Relaxed structures from a DFT study of these cases:
- Al on In's site with added H near the interface of amorphous HfO2 on amorphous In3GaZn2O8
- Al on In's site near the interface of amorphous HfO2 on amorphous In3GaZn2O8

They can include metastable forms and reference structures, such as a clean host or a free molecule. Learned potentials proposed many of the starting structures, and made any amorphous part.

A periodic cell (AlGa10Hf40In29O160Zn20), relaxed in r2SCAN:
260
Lattice="11 0 0 0 11 0 0 0 26.6804" pbc="T T T"
O 4.344 5.729 0.329
In 1.725 9.251 0.273
O 5.051 0.005 0.532
Ga 0.848 4.074 0.747
O 3.473 8.255 0.738
O 10.521 5.391 0.918
In 9.628 1.829 0.95
Zn 5.047 1.875 1.083
O 0.402 7.783 1.135
O 6.996 5.299 1.433
Zn 6.911 7.397 1.432
O 7.427 9.637 1.482
O 8.86 7.334 1.613
In 9.634 9.382 1.8
O 0.582 2.613 1.923
O 0.724 10.195 1.936
In 1.875 0.946 2.032
O 1.941 5.031 2.012
In 4.855 9.502 1.973
In 3.66 6.494 2.107
Zn 7.224 0.415 2.242
In 8.881 5.252 2.33
O 3.564 2.159 2.438
Ga 0.734 6.449 2.408
O 9.246 0.397 2.48
O 6.413 2.264 2.511
Zn 5.922 4.11 2.458
O 9.136 3.191 2.76
O 5.382 7.603 2.772
O 3.138 10.403 2.993
Zn 3.025 3.794 3.336
O 2.122 7.32 3.308
O 4.597 5.014 3.476
O 5.807 10.704 3.543
O 10.517 5.89 3.672
Zn 4.28 0.868 3.837
In 1.567 9.224 3.766
O 10.293 9.086 3.909
Zn 7.745 2.415 3.962
In 10.993 3.415 3.973
O 0.719 1.292 4.245
O 7.887 5.622 4.227
In 9.975 0.137 4.514
In 5.773 6.567 4.66
In 9.24 7.369 4.656
O 8.035 0.691 4.947
O 1.867 3.894 4.865
O 7.281 8.085 4.901
In 6.662 9.95 5.324
O 3.545 1.371 5.495
O 9.793 3.656 5.635
O 7.042 3.086 5.67
O 3.867 6.884 5.75
Ga 8.074 4.639 5.834
O 1.883 9.164 5.845
In 1.57 1.308 6.209
In 2.62 5.246 6.279
O 6.294 5.474 6.351
O 4.763 9.726 6.364
O 10.727 0.085 6.512
O 9.885 7.963 6.533
Ga 3.428 8.444 6.593
Ga 4.284 0.441 6.926
Zn 5.488 3.595 6.919
In 7.645 1.449 6.962
Zn 0.295 9.198 6.97
O 7.491 10.379 7.197
O 5.587 1.602 7.446
O 8.795 5.341 7.409
O 0.996 5.569 7.491
O 3.821 4.251 7.595
In 10.544 4.009 7.667
O 2.721 0.365 7.87
O 0.875 2.331 7.923
Ga 9.076 7.094 7.896
O 9.097 2.346 8.082
Zn 6.377 6.075 8.143
O 3.085 8.068 8.44
In 10.36 0.61 8.562
O 7.491 7.606 8.703
O 6.343 4.127 8.846
O 0.546 9.756 8.851
Zn 1.244 6.621 9.087
In 7.053 9.728 9.091
O 10.287 7.042 9.27
Zn 2.132 2.041 9.385
Zn 5.457 1.336 9.484
In 2.635 9.943 9.472
O 4.971 10.427 9.528
O 7.329 1.225 9.711
In 4.363 4.468 9.662
O 5.243 6.545 9.729
O 9.098 10.073 9.71
In 8.041 3.384 9.769
O 10.046 4.286 9.791
O 4.004 2.445 9.903
Al 3.721 7.382 10.035
O 2.764 5.863 10.206
Ga 10.475 8.813 10.273
O 10.496 1.247 10.512
O 1.161 7.928 10.7
O 2.337 0.48 10.803
Ga 9.74 5.945 10.806
In 6.938 7.111 11.031
O 1.696 3.081 11.127
O 3.664 8.77 11.146
O 6.686 9.164 11.128
O 7.959 5.289 11.153
In 8.586 0.605 11.263
O 9.109 7.694 11.363
Ga 5.083 10.019 11.502
In 10.658 3.088 11.623
O 8.543 2.732 11.763
Zn 0.769 0.383 11.894
In 3.572 1.953 11.962
O 4.094 4.135 12.017
In 2.09 4.918 12.046
O 10.892 5.286 12.14
O 10.815 9.702 12.088
O 5.383 0.833 12.177
O 5.507 6.771 12.571
In 1.337 8.261 12.747
Zn 8.08 4.242 12.911
O 8.069 10.752 13.042
O 10.779 1.512 13.147
In 9.137 8.835 13.135
Ga 5.049 5.146 13.211
O 2.224 6.453 13.462
O 2.577 1.006 13.566
O 5.082 9.805 13.551
O 6.403 4.043 13.752
O 1.204 3.878 13.883
O 10.673 7.534 13.91
Zn 5.825 8.032 13.995
Hf 6.304 0.367 14.175
O 7.708 7.917 14.225
O 9.254 4.657 14.382
Hf 0.084 5.629 14.375
Zn 3.33 10.37 14.359
O 2.236 8.758 14.64
Zn 9.713 0.726 14.675
Hf 1.139 2.036 14.689
O 4.336 5.304 14.947
O 5.207 1.918 15.05
O 8.006 0.434 15.408
Hf 3.101 6.952 15.367
O 0.419 10.933 15.367
Zn 8.343 6.759 15.555
O 10.383 2.429 15.665
Hf 5.83 3.902 15.727
O 4.855 7.96 15.679
O 1.526 5.801 15.954
O 5.736 10.697 16.09
O 2.438 2.401 16.21
O 6.993 5.447 16.335
O 10.037 5.983 16.257
O 3.04 10.751 16.294
O 7.492 2.825 16.373
Hf 9.249 3.919 16.399
Hf 1.309 9.745 16.663
Hf 4.314 1.22 16.805
O 7.618 7.917 17.09
Hf 5.791 8.923 17.184
Hf 7.79 0.953 17.325
O 4.667 3.398 17.3
O 2.457 7.84 17.29
O 10.768 8.3 17.392
O 0.101 4.099 17.609
Hf 0.63 6.436 17.693
O 9.472 10.69 17.665
Hf 1.985 3.328 17.901
O 8.619 4.658 18.212
O 5.92 1.27 18.269
O 9.216 2.071 18.29
Hf 7.077 6.023 18.32
Hf 9.011 8.819 18.346
O 5.268 7.374 18.411
O 4.476 9.892 18.517
O 7.205 10.045 18.497
O 1.261 10.668 18.475
O 3.344 1.896 18.657
O 2.174 5.166 18.755
O 0.876 2.134 19.131
Hf 10.463 0.561 19.245
O 5.965 4.811 19.311
Hf 3.579 8.142 19.346
Hf 5.222 2.999 19.406
Hf 10.031 3.674 19.438
O 10.665 5.863 19.523
O 8.328 7.183 19.501
O 1.46 7.708 19.739
O 9.986 9.485 20.016
Hf 5.889 10.699 20.022
Hf 2.487 0.67 20.066
O 6.806 2.417 20.48
O 4.501 1.03 20.708
O 9.809 1.938 20.733
O 8.697 4.498 20.742
Hf 1.514 5.77 20.657
O 3.609 6.593 20.669
O 2.707 9.7 20.724
O 5.083 9.04 20.905
O 0.631 0.179 21.012
O 4.289 3.685 21.127
O 0.471 3.986 21.054
Hf 9.282 6.344 21.145
Hf 0.694 9.07 21.192
O 7.322 10.652 21.38
O 2.295 1.919 21.705
O 0.091 6.977 21.897
Hf 7.471 3.453 21.976
Hf 0.316 2.138 22.083
O 8.02 7.615 22.1
Hf 4.397 5.484 22.201
O 6.412 5.188 22.382
O 2.258 5.626 22.548
Hf 4.141 2.136 22.636
Hf 3.905 9.124 22.575
Hf 8.2 9.529 22.666
O 1.958 8.557 22.821
O 10.215 9.4 22.806
O 4.194 0.02 23.113
O 8.86 5.376 23.1
O 6.18 2.34 23.253
O 8.876 2.61 23.287
O 4.803 7.361 23.278
O 4.034 4.043 23.614
O 0.606 0.662 23.738
O 0.429 3.236 23.822
Hf 7.258 6.581 23.803
Hf 1.349 6.862 23.827
O 7.271 8.645 24.273
O 8.607 10.919 24.268
Hf 9.724 4.193 24.54
O 3.209 1.826 24.554
Hf 7.511 1.705 24.692
Hf 10.505 10.241 24.695
O 6.127 0.18 24.94
O 10.929 5.901 24.911
O 3.738 9.191 24.865
O 5.754 5.779 24.999
O 2.803 6.297 25.059
O 0.584 8.496 25.25
Hf 4.121 0.111 25.262
Hf 1.177 1.882 25.279
O 8.055 3.5 25.517
O 8.395 6.272 25.513
Hf 3.87 4.304 25.585
Hf 4.485 7.375 25.588
Hf 7.285 9.878 26.08
O 10.842 0.556 26.215
O 10.609 3.12 26.207
O 9.291 9.139 26.228
O 5.301 3.131 26.343
O 2.18 3.505 26.285
Zn 6.766 4.689 26.307
Hf 10.034 7.104 26.354
O 2.385 0.31 26.523
O 6.038 8.282 26.567
O 7.921 0.953 26.662

A periodic cell (AlGa10Hf40In29O160Zn20, charge +1, net moment 1 μB), relaxed in r2SCAN:
260
Lattice="11 0 0 0 11 0 0 0 26.6804" pbc="T T T"
O 4.357 5.737 0.339
In 1.726 9.242 0.254
O 5.064 0.01 0.507
Ga 0.847 4.083 0.742
O 3.479 8.261 0.734
O 10.524 5.402 0.928
In 9.634 1.835 0.952
Zn 5.092 1.876 1.066
O 0.403 7.797 1.133
O 7.016 5.305 1.442
Zn 6.914 7.392 1.419
O 7.414 9.659 1.482
O 8.86 7.348 1.588
In 9.619 9.395 1.796
In 1.911 0.952 1.94
O 0.604 2.607 1.919
O 0.71 10.222 1.9
O 1.955 5.058 1.978
In 4.881 9.511 1.953
In 3.673 6.515 2.121
Zn 7.232 0.432 2.259
O 3.591 2.161 2.403
In 8.898 5.277 2.354
Ga 0.742 6.459 2.403
O 9.244 0.409 2.486
O 6.437 2.283 2.507
Zn 5.925 4.123 2.455
O 9.161 3.21 2.768
O 5.405 7.618 2.772
O 3.145 10.42 2.929
Zn 3.037 3.802 3.255
O 2.122 7.341 3.308
O 4.612 5.026 3.485
O 5.799 10.724 3.54
O 10.526 5.936 3.68
In 1.547 9.261 3.687
Zn 4.253 0.872 3.821
O 10.28 9.1 3.906
Zn 7.761 2.454 3.96
In 0.01 3.381 3.977
O 0.69 1.283 4.292
O 7.919 5.646 4.259
In 9.962 0.127 4.532
In 5.819 6.59 4.658
In 9.281 7.39 4.705
O 1.883 3.925 4.772
O 8.033 0.723 4.946
O 7.326 8.115 4.908
In 6.662 9.969 5.302
O 3.533 1.343 5.497
O 9.823 3.68 5.646
O 7.082 3.135 5.679
O 3.872 6.923 5.658
O 1.88 9.352 5.749
Ga 8.134 4.676 5.871
In 1.576 1.151 6.222
In 2.646 5.263 6.152
O 6.361 5.547 6.386
O 4.784 9.717 6.372
Ga 3.378 8.484 6.476
O 10.698 0.022 6.563
O 9.992 7.916 6.6
Ga 4.317 0.441 6.914
Zn 5.529 3.647 6.854
In 7.665 1.469 6.951
Zn 0.39 9.18 7.022
O 7.492 10.393 7.181
O 5.602 1.636 7.411
O 1.052 5.486 7.441
O 3.847 4.276 7.491
O 8.874 5.314 7.49
In 10.611 3.953 7.669
O 2.78 0.318 7.909
O 0.894 2.24 7.936
Ga 9.267 7.025 7.99
O 9.118 2.356 8.08
Zn 6.391 6.116 8.189
O 2.795 8.092 8.203
In 10.356 0.628 8.571
O 6.343 4.165 8.844
O 7.634 7.544 8.769
Zn 1.574 6.653 8.877
In 7.049 9.639 9.028
O 0.536 9.714 8.969
Zn 5.494 1.442 9.421
Zn 2.154 1.94 9.392
O 10.601 7.086 9.373
In 2.72 9.822 9.44
In 4.328 4.475 9.538
O 5.15 10.514 9.53
O 9.014 10.13 9.678
O 7.342 1.374 9.75
In 8.058 3.429 9.773
O 10.065 4.279 9.823
O 5.207 6.567 9.804
O 3.997 2.466 9.913
Ga 10.317 8.878 10.207
O 2.78 5.744 10.282
O 10.46 1.202 10.542
O 2.389 0.388 10.787
Ga 9.796 5.914 10.807
Al 3.829 7.157 10.881
In 6.932 7.074 11.035
O 3.971 8.934 10.984
O 2.098 7.938 11.114
O 1.652 2.979 11.153
O 7.968 5.298 11.18
O 6.768 9.124 11.168
In 8.528 0.649 11.284
O 9.12 7.671 11.262
Ga 5.278 10.184 11.505
In 10.646 3.024 11.701
Zn 0.774 0.303 11.823
O 8.554 2.753 11.826
O 10.849 9.539 11.949
In 3.559 1.909 11.969
In 2.019 4.815 12.102
O 5.486 0.925 12.219
O 3.987 4.032 12.15
O 10.889 5.316 12.181
O 4.927 6.794 12.404
Zn 8.057 4.268 12.936
In 1.207 8.256 12.973
O 10.787 1.363 13.148
In 8.995 8.753 13.058
O 8.095 10.689 13.053
Ga 4.896 5.131 13.257
O 5.1 9.836 13.524
O 2.591 0.958 13.58
O 2.083 6.382 13.578
O 6.372 4.218 13.764
O 7.528 7.518 13.847
O 1.084 3.798 13.892
Zn 5.69 8.014 13.898
O 10.502 7.54 13.981
Hf 6.298 0.398 14.229
O 9.238 4.613 14.41
Hf 0.057 5.595 14.429
Zn 3.349 10.348 14.398
Zn 9.7 0.648 14.694
Hf 1.115 1.942 14.715
O 2.228 8.74 14.727
O 5.201 1.941 15.048
O 4.28 5.292 15.01
O 7.987 0.387 15.425
Hf 3.061 6.914 15.448
O 0.413 10.873 15.374
Zn 8.249 6.703 15.459
O 4.834 7.954 15.63
O 10.356 2.362 15.676
Hf 5.816 3.901 15.746
O 1.487 5.74 16.011
O 5.676 10.694 16.069
O 2.42 2.399 16.205
O 7.474 2.801 16.35
O 9.988 5.966 16.271
O 3.015 10.757 16.312
Hf 9.239 3.88 16.422
O 6.957 5.443 16.352
Hf 1.302 9.718 16.71
Hf 4.285 1.231 16.815
O 7.628 7.954 16.96
Hf 5.772 8.909 17.161
Hf 7.78 0.946 17.347
O 4.656 3.402 17.308
O 2.454 7.815 17.313
O 10.765 8.287 17.391
O 0.064 4.074 17.621
Hf 0.58 6.411 17.726
O 9.464 10.69 17.663
Hf 1.953 3.32 17.906
O 8.586 4.63 18.216
O 5.904 1.261 18.262
O 9.189 2.064 18.298
Hf 7.056 6.008 18.325
Hf 8.993 8.811 18.313
O 5.273 7.364 18.383
O 4.463 9.87 18.503
O 7.18 10.027 18.463
O 1.248 10.659 18.493
O 3.325 1.89 18.652
O 2.141 5.146 18.765
O 0.858 2.119 19.136
Hf 10.444 0.548 19.262
O 5.95 4.81 19.322
Hf 5.209 2.993 19.42
Hf 3.575 8.13 19.367
Hf 10.002 3.665 19.46
O 10.636 5.853 19.531
O 8.309 7.19 19.462
O 1.452 7.694 19.744
O 9.977 9.471 19.992
Hf 5.863 10.676 20.009
Hf 2.471 0.668 20.077
O 6.803 2.423 20.47
O 4.493 1.024 20.697
O 9.789 1.931 20.738
O 8.673 4.512 20.744
Hf 1.498 5.761 20.673
O 3.602 6.567 20.661
O 2.692 9.694 20.72
O 5.058 9.018 20.892
O 0.613 0.171 21.018
O 4.283 3.679 21.135
O 0.452 3.98 21.057
Hf 9.261 6.358 21.149
Hf 0.676 9.062 21.193
O 7.31 10.639 21.347
O 2.282 1.918 21.705
O 0.076 6.973 21.895
Hf 7.453 3.456 21.977
Hf 0.299 2.133 22.09
O 7.993 7.628 22.081
Hf 4.391 5.484 22.216
O 6.404 5.192 22.386
Hf 4.132 2.137 22.64
O 2.248 5.626 22.556
Hf 3.889 9.12 22.581
Hf 8.185 9.54 22.66
O 1.946 8.554 22.818
O 10.199 9.4 22.797
O 4.191 0.017 23.1
O 8.861 5.4 23.095
O 6.171 2.342 23.245
O 8.87 2.625 23.278
O 4.791 7.361 23.272
O 4.028 4.044 23.624
O 0.597 0.666 23.727
O 0.422 3.243 23.819
Hf 7.252 6.592 23.803
Hf 1.344 6.863 23.841
O 7.265 8.654 24.268
O 8.603 10.933 24.253
O 3.202 1.821 24.544
Hf 9.716 4.208 24.538
Hf 7.508 1.717 24.689
Hf 10.494 10.249 24.691
O 6.127 0.188 24.921
O 10.927 5.903 24.92
O 3.729 9.191 24.858
O 5.752 5.79 24.999
O 2.799 6.302 25.069
Hf 4.122 0.112 25.248
O 0.574 8.5 25.241
Hf 1.17 1.895 25.265
O 8.052 3.513 25.508
O 8.391 6.277 25.509
Hf 3.874 4.312 25.597
Hf 4.484 7.38 25.596
Hf 7.278 9.895 26.079
O 10.839 0.572 26.202
O 10.606 3.134 26.207
O 9.284 9.156 26.223
O 5.316 3.138 26.329
O 2.186 3.497 26.287
Zn 6.775 4.707 26.312
Hf 10.026 7.115 26.36
O 2.384 0.304 26.502
O 6.038 8.293 26.565
O 7.922 0.965 26.653

A periodic cell (AlGa10Hf40In29O160Zn20, charge +2), relaxed in r2SCAN:
260
Lattice="11 0 0 0 11 0 0 0 26.6804" pbc="T T T"
O 4.344 5.715 0.346
In 1.718 9.235 0.251
O 5.055 -0.001 0.505
Ga 0.841 4.076 0.737
O 3.464 8.242 0.739
In 9.626 1.831 0.944
O 10.521 5.396 0.932
Zn 5.072 1.873 1.036
O 0.392 7.792 1.139
O 6.991 5.295 1.446
Zn 6.906 7.388 1.417
O 7.412 9.636 1.474
O 8.852 7.335 1.6
In 9.608 9.389 1.793
In 1.888 0.952 1.933
O 0.575 2.608 1.911
In 4.869 9.493 1.944
O 0.698 10.218 1.899
O 1.938 5.031 2.006
In 3.661 6.495 2.124
Zn 7.218 0.43 2.202
In 8.876 5.269 2.34
O 3.563 2.173 2.357
Zn 5.894 4.113 2.45
Ga 0.728 6.447 2.399
O 9.227 0.406 2.481
O 6.383 2.265 2.523
O 9.124 3.204 2.769
O 5.395 7.602 2.777
O 3.141 10.424 2.915
Zn 3.013 3.778 3.278
O 2.11 7.32 3.315
O 4.587 5.008 3.505
O 5.809 10.707 3.518
Zn 4.29 0.894 3.74
O 10.523 5.897 3.684
In 1.549 9.251 3.665
O 10.273 9.096 3.905
Zn 7.728 2.424 3.95
In 10.974 3.421 3.951
O 0.668 1.314 4.25
O 7.915 5.647 4.256
In 9.966 0.134 4.513
In 5.821 6.576 4.651
In 9.28 7.383 4.696
O 1.867 3.845 4.832
O 7.322 8.096 4.946
O 8.034 0.707 4.959
In 6.666 9.961 5.283
O 3.55 1.435 5.395
O 7.075 3.122 5.676
O 9.818 3.69 5.658
O 3.883 6.912 5.668
O 1.879 9.316 5.721
Ga 8.125 4.666 5.856
In 1.577 1.354 6.147
In 2.653 5.257 6.133
O 4.762 9.753 6.33
O 6.348 5.519 6.382
Ga 3.382 8.489 6.438
O 10.732 0.087 6.543
O 9.997 7.944 6.59
Ga 4.305 0.499 6.781
In 7.658 1.465 6.946
Zn 5.518 3.652 6.869
Zn 0.385 9.234 6.965
O 7.45 10.392 7.192
O 5.588 1.637 7.404
O 1.055 5.518 7.415
O 3.826 4.292 7.526
O 8.856 5.349 7.484
In 10.588 3.997 7.666
O 2.774 0.455 7.795
O 0.881 2.313 7.926
Ga 9.285 7.056 7.981
O 9.094 2.361 8.098
Zn 6.481 6.088 8.177
O 2.827 8.153 8.199
In 10.382 0.656 8.546
Zn 1.611 6.701 8.796
O 7.66 7.56 8.788
O 6.348 4.154 8.854
O 0.563 9.724 8.943
In 7.028 9.676 9.043
In 2.748 9.975 9.27
Zn 5.445 1.407 9.391
Zn 2.152 2.039 9.364
O 10.632 7.1 9.379
In 4.327 4.516 9.555
O 5.009 10.463 9.583
O 7.295 1.292 9.746
O 9.027 10.128 9.676
In 8.052 3.399 9.771
O 10.078 4.28 9.814
O 5.263 6.547 9.787
O 4 2.502 9.904
Ga 10.328 8.887 10.177
O 2.744 5.968 10.354
O 10.483 1.203 10.524
O 2.395 0.437 10.723
Ga 9.824 5.909 10.797
Al 4.03 7.078 10.962
In 7.022 7.075 11.017
O 3.752 8.917 10.989
O 1.672 3.043 11.14
O 6.688 9.115 11.12
O 8.015 5.285 11.184
In 8.547 0.643 11.269
O 9.144 7.692 11.274
Ga 5.241 10.203 11.526
In 10.66 3.026 11.689
Zn 0.811 0.318 11.805
O 8.56 2.736 11.794
O 10.992 9.487 11.886
In 3.554 1.943 11.951
O 2.952 8.163 12.011
O 4.01 4.12 12.066
In 2.018 4.867 12.125
O 5.465 0.943 12.229
O 10.893 5.327 12.19
O 5.174 6.751 12.38
Zn 8.084 4.248 12.937
O 8.109 10.664 13.028
O 10.792 1.359 13.125
In 8.986 8.749 13.081
Ga 4.979 5.102 13.245
In 1.157 8.344 13.156
O 2.581 0.935 13.539
O 5.069 9.815 13.478
O 2.032 6.431 13.599
O 6.396 4.122 13.759
O 1.104 3.797 13.888
O 7.545 7.524 13.884
Zn 5.714 8.015 13.926
O 10.453 7.549 14.036
Hf 6.28 0.401 14.237
O 9.261 4.574 14.409
Hf 0.055 5.581 14.448
Zn 3.354 10.342 14.426
Zn 9.698 0.641 14.694
Hf 1.12 1.934 14.711
O 2.22 8.738 14.869
O 4.295 5.29 14.961
O 5.19 1.929 15.052
O 0.404 10.829 15.33
O 7.971 0.395 15.41
Zn 8.266 6.71 15.491
Hf 3.071 6.9 15.491
O 4.836 7.943 15.633
O 10.369 2.337 15.67
Hf 5.823 3.89 15.758
O 1.491 5.719 16.023
O 5.638 10.657 16.027
O 2.414 2.402 16.196
O 6.952 5.44 16.347
O 9.989 5.946 16.275
O 2.986 10.78 16.319
O 7.475 2.793 16.352
Hf 9.245 3.861 16.435
Hf 1.283 9.707 16.722
Hf 4.276 1.225 16.824
O 7.628 7.945 16.973
Hf 5.773 8.9 17.175
O 4.648 3.397 17.303
Hf 7.788 0.941 17.351
O 2.468 7.783 17.354
O 10.767 8.27 17.396
O 0.06 4.06 17.624
Hf 0.584 6.394 17.749
O 9.473 10.681 17.654
Hf 1.949 3.31 17.911
O 5.905 1.251 18.246
O 8.583 4.622 18.213
O 9.193 2.061 18.288
Hf 7.055 6.002 18.33
Hf 8.994 8.804 18.322
O 5.272 7.354 18.382
O 4.463 9.863 18.497
O 7.181 10.027 18.453
O 1.246 10.655 18.501
O 3.323 1.879 18.65
O 2.134 5.131 18.774
O 0.857 2.111 19.14
Hf 10.444 0.539 19.268
O 5.946 4.799 19.317
Hf 5.207 2.984 19.424
Hf 3.565 8.118 19.372
Hf 9.998 3.658 19.471
O 10.629 5.839 19.536
O 8.308 7.184 19.467
O 1.439 7.68 19.75
O 9.974 9.469 19.992
Hf 5.86 10.668 20.015
Hf 2.469 0.658 20.082
O 6.801 2.408 20.464
O 4.491 1.014 20.695
O 9.784 1.922 20.736
O 8.662 4.505 20.744
Hf 1.492 5.749 20.686
O 3.595 6.557 20.661
O 2.687 9.681 20.718
O 5.056 9.013 20.893
O 0.61 0.162 21.022
O 4.282 3.669 21.133
O 0.444 3.97 21.062
Hf 9.251 6.349 21.161
Hf 0.671 9.052 21.201
O 7.314 10.631 21.34
O 2.277 1.91 21.705
O 0.068 6.963 21.901
Hf 7.445 3.444 21.978
Hf 0.295 2.12 22.094
O 7.984 7.621 22.085
Hf 4.387 5.475 22.218
O 6.399 5.181 22.388
Hf 4.126 2.129 22.642
O 2.244 5.619 22.562
Hf 3.883 9.109 22.584
Hf 8.175 9.534 22.665
O 1.939 8.545 22.82
O 10.188 9.393 22.799
O 4.181 0.007 23.1
O 8.851 5.393 23.098
O 6.163 2.331 23.243
O 8.857 2.616 23.281
O 4.786 7.349 23.272
O 4.02 4.034 23.62
O 0.589 0.657 23.728
O 0.417 3.233 23.816
Hf 7.24 6.584 23.806
Hf 1.336 6.855 23.848
O 7.252 8.644 24.27
O 8.591 10.926 24.263
O 3.197 1.814 24.545
Hf 9.71 4.195 24.536
Hf 7.492 1.712 24.696
Hf 10.485 10.242 24.693
O 6.117 0.178 24.92
O 10.915 5.894 24.922
O 3.72 9.177 24.859
O 5.739 5.779 25.002
O 2.789 6.288 25.074
Hf 4.112 0.1 25.246
O 0.566 8.49 25.242
Hf 1.163 1.887 25.265
O 8.051 3.502 25.517
O 8.378 6.271 25.515
Hf 3.869 4.297 25.593
Hf 4.471 7.365 25.599
Hf 7.267 9.879 26.072
O 10.827 0.566 26.203
O 10.601 3.13 26.202
O 9.276 9.144 26.222
O 5.324 3.123 26.302
O 2.18 3.487 26.29
Zn 6.773 4.701 26.309
Hf 10.017 7.107 26.359
O 2.372 0.292 26.497
O 6.022 8.283 26.569
O 7.9 0.957 26.67
